Relaxed structures from a DFT study of Ni(EtCp) adsorbed on Ni/Si-terminated NiSi(010) (axes b < a < c)

They can include metastable forms and reference structures, such as a clean host or a free molecule. Learned potentials proposed many of the starting structures, and made any amorphous part.

A slab (C7H9Ni41Si40), relaxed in rev-vdW-DF2 with the first 32 atoms held:
97
Lattice="11.2008 0 0 -5.6004 10.3126 0 0 0 25" pbc="T T F"
Ni 1.742 0.04 6
Ni 7.342 0.04 6
Si -0.473 0.931 6
Si 5.128 0.931 6
Ni 1.058 2.618 6
Ni 6.659 2.618 6
Si 3.273 3.509 6
Si 8.873 3.509 6
Ni 1.742 5.196 6
Ni 7.343 5.196 6
Si -0.473 6.087 6
Si 5.128 6.087 6
Ni 1.058 7.774 6
Ni 6.659 7.774 6
Si -2.328 8.666 6
Si 3.273 8.666 6
Si 2.328 1.647 7.682
Si 7.928 1.647 7.682
Ni -1.058 2.538 7.682
Ni 4.542 2.538 7.682
Si 0.473 4.225 7.682
Si 6.073 4.225 7.682
Ni -1.742 5.117 7.682
Ni 3.858 5.117 7.682
Si -3.273 6.803 7.682
Si 2.328 6.803 7.682
Ni -1.058 7.695 7.682
Ni 4.542 7.695 7.682
Si 0.473 9.382 7.682
Si 6.073 9.382 7.682
Ni -1.742 10.273 7.682
Ni 3.858 10.273 7.682
Ni 1.756 0.043 9.345
Si 5.148 0.947 9.341
Ni 1.043 2.636 9.345
Si 3.238 3.49 9.316
Si 5.188 6.091 9.296
Si 3.251 8.706 9.314
Ni 7.34 0.064 9.365
Si -0.467 0.963 9.354
Ni 6.677 2.65 9.407
Si 8.9 3.516 9.378
Ni 1.729 5.206 9.357
Ni 7.368 5.191 9.351
Si -0.475 6.091 9.355
Ni 1.042 7.788 9.352
Ni 6.694 7.785 9.399
Si -2.331 8.633 9.372
Ni 3.858 5.121 10.862
Ni 4.561 7.73 10.9
Si 2.341 1.643 11.008
Ni 4.519 2.541 10.987
Si 2.404 6.858 10.962
Si 0.448 9.354 11.029
Si 6.078 9.41 11.034
Ni -1.736 10.261 11.007
Ni 3.895 10.305 11.011
Si 7.964 1.661 11.06
Ni -1.088 2.573 11.125
Si 0.527 4.186 11.074
Si 6.024 4.329 11.088
Ni -1.669 5.099 11.068
Ni -1.079 7.682 11.074
Si -3.454 6.544 11.163
Ni 7.371 0.043 12.532
Ni 6.596 2.67 12.47
Ni 1.944 5.266 12.522
Ni 1.724 0.11 12.584
Si 5.227 0.88 12.622
Ni 1.104 2.623 12.591
Si -0.138 6.105 12.564
Ni 6.557 7.782 12.576
Ni 1.223 7.864 12.559
Si -0.402 0.912 12.704
Si 3.229 3.426 12.653
Si 8.675 3.649 12.719
Si 4.781 6.192 12.703
Si -2.462 8.741 12.657
Si 3.369 8.659 12.713
Ni 6.843 5.205 13.07
Ni -2.216 6.568 13.139
C 8.987 3.992 14.624
H 6.62 2.314 14.844
C -1.554 5.336 14.803
C 7.52 4.263 14.959
H 4.697 4.012 15.065
H -0.503 5.423 15.079
C 7.357 5.646 15.149
C -2.54 6.305 15.121
H 9.454 3.166 15.183
C 6.654 3.18 15.535
H 6.464 6.121 15.555
H -2.346 7.267 15.596
C 5.245 3.602 15.929
H 4.675 2.741 16.306
H 7.191 2.8 16.43
H 5.258 4.371 16.716

A slab (C7H9Ni41Si40), relaxed in rev-vdW-DF2 with the first 32 atoms held:
97
Lattice="11.2008 0 0 -5.6004 10.3126 0 0 0 25" pbc="T T F"
Ni 1.742 0.04 6
Ni 7.342 0.04 6
Si -0.473 0.931 6
Si 5.128 0.931 6
Ni 1.058 2.618 6
Ni 6.659 2.618 6
Si 3.273 3.509 6
Si 8.873 3.509 6
Ni 1.742 5.196 6
Ni 7.343 5.196 6
Si -0.473 6.087 6
Si 5.128 6.087 6
Ni 1.058 7.774 6
Ni 6.659 7.774 6
Si -2.328 8.666 6
Si 3.273 8.666 6
Si 2.328 1.647 7.682
Si 7.928 1.647 7.682
Ni -1.058 2.538 7.682
Ni 4.542 2.538 7.682
Si 0.473 4.225 7.682
Si 6.073 4.225 7.682
Ni -1.742 5.117 7.682
Ni 3.858 5.117 7.682
Si -3.273 6.803 7.682
Si 2.328 6.803 7.682
Ni -1.058 7.695 7.682
Ni 4.542 7.695 7.682
Si 0.473 9.382 7.682
Si 6.073 9.382 7.682
Ni -1.742 10.273 7.682
Ni 3.858 10.273 7.682
Ni 1.76 0.054 9.348
Si -0.425 0.908 9.303
Ni 1.077 2.632 9.348
Ni 6.632 2.619 9.343
Si 8.814 3.518 9.293
Si -0.446 6.129 9.317
Si 3.258 8.67 9.346
Ni 7.326 0.064 9.402
Si 5.103 0.943 9.372
Si 3.276 3.513 9.356
Ni 1.762 5.21 9.356
Ni 7.309 5.204 9.403
Si 5.13 6.057 9.379
Ni 1.065 7.802 9.372
Ni 6.645 7.78 9.352
Si -2.334 8.693 9.354
Ni -1.047 2.534 10.834
Ni -1.754 5.154 10.905
Si 0.4 4.27 10.961
Si -3.28 6.826 11.043
Si 2.354 6.78 11.044
Ni -1.095 7.731 11.015
Ni 4.533 7.678 11.033
Si 6.052 9.382 11.014
Ni 3.883 10.279 10.966
Ni 3.877 0 11.108
Si 2.26 1.617 11.08
Si 7.986 1.747 11.058
Ni 4.461 2.522 11.071
Ni 3.881 5.1 11.088
Si 0.438 9.402 11.066
Si 6.237 3.971 11.16
Ni 7.413 0.11 12.471
Ni 0.836 2.686 12.543
Ni 1.031 7.789 12.539
Ni 1.677 0.058 12.598
Si 2.933 3.522 12.593
Ni 7.463 5.177 12.575
Ni 1.574 5.281 12.558
Si 5.298 6.125 12.639
Ni 6.668 7.845 12.586
Si 3.171 8.64 12.64
Si 10.733 0.846 12.679
Si 5.312 1.054 12.688
Si 9.238 3.569 12.685
Si -0.562 6.092 12.7
Si -2.417 8.662 12.686
Ni 7.15 2.627 13.018
Ni 5.019 3.957 13.175
C 5.052 1.366 14.588
C 6.531 1.653 14.821
C 4.404 2.708 14.834
H 7.252 0.868 15.051
H 3.359 2.777 15.137
C 6.697 3.022 15.094
H 3.464 5.835 15.069
H 4.624 0.533 15.166
C 5.384 3.678 15.184
H 7.605 3.483 15.483
H 5.912 5.675 15.747
C 5.183 4.903 16.046
C 3.773 5.484 16.066
H 3.032 4.744 16.405
H 3.724 6.342 16.751
H 5.467 4.607 17.075

A slab (C7H9Ni41Si40), relaxed in rev-vdW-DF2 with the first 32 atoms held:
97
Lattice="11.2008 0 0 -5.6004 10.3126 0 0 0 25" pbc="T T F"
Ni 1.742 0.04 6
Ni 7.342 0.04 6
Si -0.473 0.931 6
Si 5.128 0.931 6
Ni 1.058 2.618 6
Ni 6.659 2.618 6
Si 3.273 3.509 6
Si 8.873 3.509 6
Ni 1.742 5.196 6
Ni 7.343 5.196 6
Si -0.473 6.087 6
Si 5.128 6.087 6
Ni 1.058 7.774 6
Ni 6.659 7.774 6
Si -2.328 8.666 6
Si 3.273 8.666 6
Si 2.328 1.647 7.682
Si 7.928 1.647 7.682
Ni -1.058 2.538 7.682
Ni 4.542 2.538 7.682
Si 0.473 4.225 7.682
Si 6.073 4.225 7.682
Ni -1.742 5.117 7.682
Ni 3.858 5.117 7.682
Si -3.273 6.803 7.682
Si 2.328 6.803 7.682
Ni -1.058 7.695 7.682
Ni 4.542 7.695 7.682
Si 0.473 9.382 7.682
Si 6.073 9.382 7.682
Ni -1.742 10.273 7.682
Ni 3.858 10.273 7.682
Ni 1.762 0.058 9.349
Si -0.429 0.921 9.312
Ni 6.629 2.623 9.344
Si 8.821 3.518 9.307
Si -0.443 6.105 9.317
Si 3.253 8.662 9.338
Ni 7.325 0.055 9.387
Si 5.092 0.95 9.392
Ni 1.084 2.63 9.365
Si 3.302 3.512 9.391
Ni 1.768 5.2 9.363
Ni 7.321 5.211 9.373
Si 5.117 6.069 9.385
Ni 1.063 7.791 9.35
Ni 6.644 7.783 9.353
Si -2.334 8.702 9.35
Ni -1.061 2.533 10.882
Ni -1.747 5.144 10.934
Si 7.977 1.693 11.006
Si 0.409 4.267 10.978
Si -3.269 6.817 11.022
Si 2.34 6.795 11.043
Ni -1.077 7.711 10.97
Ni 4.522 7.691 11.035
Si 0.45 9.377 11.041
Si 6.049 9.385 11.007
Ni 3.875 10.265 10.958
Si 2.297 1.611 11.078
Si 6.112 4.141 11.065
Ni 3.883 5.111 11.12
Ni -1.705 10.299 11.147
Ni 4.492 2.515 11.152
Ni 7.391 0.09 12.478
Ni 0.876 2.661 12.511
Ni 1.682 0.039 12.589
Si 2.946 3.505 12.647
Ni 7.411 5.207 12.555
Ni 1.592 5.281 12.57
Ni 1.032 7.802 12.56
Ni 6.692 7.846 12.564
Si 10.72 0.852 12.665
Ni 6.891 2.647 12.712
Si 9.028 3.524 12.65
Si -0.548 6.108 12.699
Si 5.236 6.211 12.732
Si -2.38 8.616 12.664
Si 3.183 8.645 12.68
Si 5.28 0.957 12.795
Ni 5.007 4.072 13.229
H 2.226 0.337 14.474
C 4.998 1.346 14.73
C 5.776 2.645 14.756
H 6.862 2.657 14.93
H 5.5 0.511 15.248
C 4.909 3.665 15.248
C 3.659 1.701 15.265
C 2.558 0.73 15.479
C 3.624 3.051 15.53
H 0.882 2.107 15.643
H 5.244 4.603 15.692
H 2.767 3.595 15.928
H -2.648 10.137 15.975
C 1.334 1.273 16.203
H 0.568 0.491 16.303
H 1.594 1.634 17.21

A slab (C7H9Ni41Si40), relaxed in rev-vdW-DF2 with the first 32 atoms held:
97
Lattice="11.2008 0 0 -5.6004 10.3126 0 0 0 25" pbc="T T F"
Ni 1.742 0.04 6
Ni 7.342 0.04 6
Si -0.473 0.931 6
Si 5.128 0.931 6
Ni 1.058 2.618 6
Ni 6.659 2.618 6
Si 3.273 3.509 6
Si 8.873 3.509 6
Ni 1.742 5.196 6
Ni 7.343 5.196 6
Si -0.473 6.087 6
Si 5.128 6.087 6
Ni 1.058 7.774 6
Ni 6.659 7.774 6
Si -2.328 8.666 6
Si 3.273 8.666 6
Si 2.328 1.647 7.682
Si 7.928 1.647 7.682
Ni -1.058 2.538 7.682
Ni 4.542 2.538 7.682
Si 0.473 4.225 7.682
Si 6.073 4.225 7.682
Ni -1.742 5.117 7.682
Ni 3.858 5.117 7.682
Si -3.273 6.803 7.682
Si 2.328 6.803 7.682
Ni -1.058 7.695 7.682
Ni 4.542 7.695 7.682
Si 0.473 9.382 7.682
Si 6.073 9.382 7.682
Ni -1.742 10.273 7.682
Ni 3.858 10.273 7.682
Ni 1.762 0.053 9.348
Si -0.424 0.906 9.303
Ni 1.078 2.632 9.35
Ni 6.632 2.619 9.345
Si 8.812 3.52 9.292
Si -0.446 6.129 9.316
Si 3.258 8.67 9.345
Ni 7.327 0.063 9.401
Si 5.104 0.943 9.372
Si 3.28 3.513 9.359
Ni 1.764 5.209 9.357
Ni 7.309 5.205 9.404
Si 5.129 6.056 9.38
Ni 1.066 7.801 9.371
Ni 6.645 7.779 9.351
Si -2.333 8.691 9.354
Ni -1.048 2.533 10.828
Ni -1.756 5.159 10.904
Si 0.4 4.271 10.962
Si -3.284 6.829 11.045
Si 2.356 6.779 11.043
Ni -1.096 7.73 11.018
Ni 4.535 7.677 11.031
Si 6.053 9.381 11.013
Ni 3.884 10.277 10.964
Si 2.263 1.615 11.079
Si 7.983 1.742 11.057
Ni 4.467 2.521 11.076
Ni 3.885 5.1 11.094
Si 0.442 9.398 11.066
Ni -1.721 10.312 11.107
Si 6.23 3.982 11.16
Ni 7.421 0.103 12.472
Ni 0.836 2.682 12.536
Ni 1.034 7.786 12.541
Ni 1.675 0.059 12.597
Si 2.93 3.517 12.591
Ni 7.452 5.185 12.576
Ni 1.578 5.279 12.559
Ni 6.667 7.847 12.59
Si 3.177 8.631 12.644
Si 10.729 0.846 12.678
Si 5.319 1.042 12.685
Si 9.217 3.567 12.661
Si -0.558 6.088 12.7
Si 5.277 6.145 12.674
Si -2.418 8.664 12.687
Ni 7.137 2.624 13.015
Ni 5.012 3.974 13.175
C 5.061 1.347 14.587
C 6.534 1.647 14.839
C 4.4 2.679 14.823
H 7.258 0.862 15.066
H 3.35 2.755 15.109
H 4.633 0.509 15.158
C 6.706 3.007 15.158
C 5.383 3.643 15.154
H 8.034 4.656 15.512
H 8.8 3.067 15.609
H 5.183 4.592 15.655
C 7.883 3.621 15.865
C 7.678 3.617 17.388
H 6.784 4.189 17.674
H 7.558 2.59 17.765
H 8.544 4.069 17.892

A slab (C7H9Ni41Si40), relaxed in rev-vdW-DF2 with the first 32 atoms held:
97
Lattice="11.2008 0 0 -5.6004 10.3126 0 0 0 25" pbc="T T F"
Ni 1.742 0.04 6
Ni 7.342 0.04 6
Si -0.473 0.931 6
Si 5.128 0.931 6
Ni 1.058 2.618 6
Ni 6.659 2.618 6
Si 3.273 3.509 6
Si 8.873 3.509 6
Ni 1.742 5.196 6
Ni 7.343 5.196 6
Si -0.473 6.087 6
Si 5.128 6.087 6
Ni 1.058 7.774 6
Ni 6.659 7.774 6
Si -2.328 8.666 6
Si 3.273 8.666 6
Si 2.328 1.647 7.682
Si 7.928 1.647 7.682
Ni -1.058 2.538 7.682
Ni 4.542 2.538 7.682
Si 0.473 4.225 7.682
Si 6.073 4.225 7.682
Ni -1.742 5.117 7.682
Ni 3.858 5.117 7.682
Si -3.273 6.803 7.682
Si 2.328 6.803 7.682
Ni -1.058 7.695 7.682
Ni 4.542 7.695 7.682
Si 0.473 9.382 7.682
Si 6.073 9.382 7.682
Ni -1.742 10.273 7.682
Ni 3.858 10.273 7.682
Ni 7.37 0.035 9.348
Si 5.191 0.937 9.293
Si 3.25 3.549 9.316
Ni 7.356 5.2 9.348
Si -0.453 6.102 9.343
Ni 6.642 7.793 9.346
Si -2.367 8.642 9.311
Ni 1.726 0.049 9.351
Si -0.477 0.932 9.357
Ni 1.04 2.63 9.352
Ni 6.695 2.629 9.4
Si 8.87 3.476 9.373
Ni 1.738 5.22 9.368
Si 5.133 6.12 9.355
Ni 1.078 7.806 9.405
Si 3.303 8.674 9.38
Ni -1.748 10.274 10.842
Ni 4.558 2.572 10.901
Si 2.401 1.696 10.961
Si 0.445 4.192 11.029
Si 6.077 4.252 11.036
Ni -1.739 5.102 11.008
Ni 3.897 5.152 11.014
Si -3.257 6.807 11.014
Ni -1.085 7.698 10.983
Ni -1.081 2.519 11.078
Si 2.366 6.822 11.061
Ni 4.516 7.732 11.13
Si -5.06 9.341 11.081
Si 0.418 9.486 11.075
Ni 3.937 10.253 11.077
Si 7.757 1.392 11.161
Ni 1.961 0.107 12.535
Ni 1.769 5.198 12.525
Ni 0.989 7.829 12.463
Si -0.129 0.942 12.575
Ni 6.547 2.617 12.573
Ni 1.224 2.705 12.56
Ni 7.327 5.266 12.582
Si -0.374 6.035 12.611
Ni 6.719 7.786 12.604
Si 4.763 1.012 12.696
Si 3.368 3.505 12.707
Si 8.73 3.575 12.658
Si 5.207 6.076 12.703
Si -2.343 8.581 12.689
Si 3.07 8.8 12.722
Ni 6.845 0.052 13.046
Ni 8.991 1.403 13.149
C 3.342 9.134 14.633
C 9.617 0.153 14.83
H 1.005 7.461 14.872
C 1.866 9.431 14.916
H 10.669 0.229 15.106
C 7.328 0.505 15.12
C 8.644 1.139 15.133
H 3.783 8.301 15.2
H -0.112 8.742 15.367
H 6.432 0.985 15.514
C 0.928 8.393 15.463
H 8.846 2.097 15.611
C 1.242 8.077 16.934
H 2.267 7.697 17.053
H 0.552 7.309 17.313
H 1.137 8.975 17.561
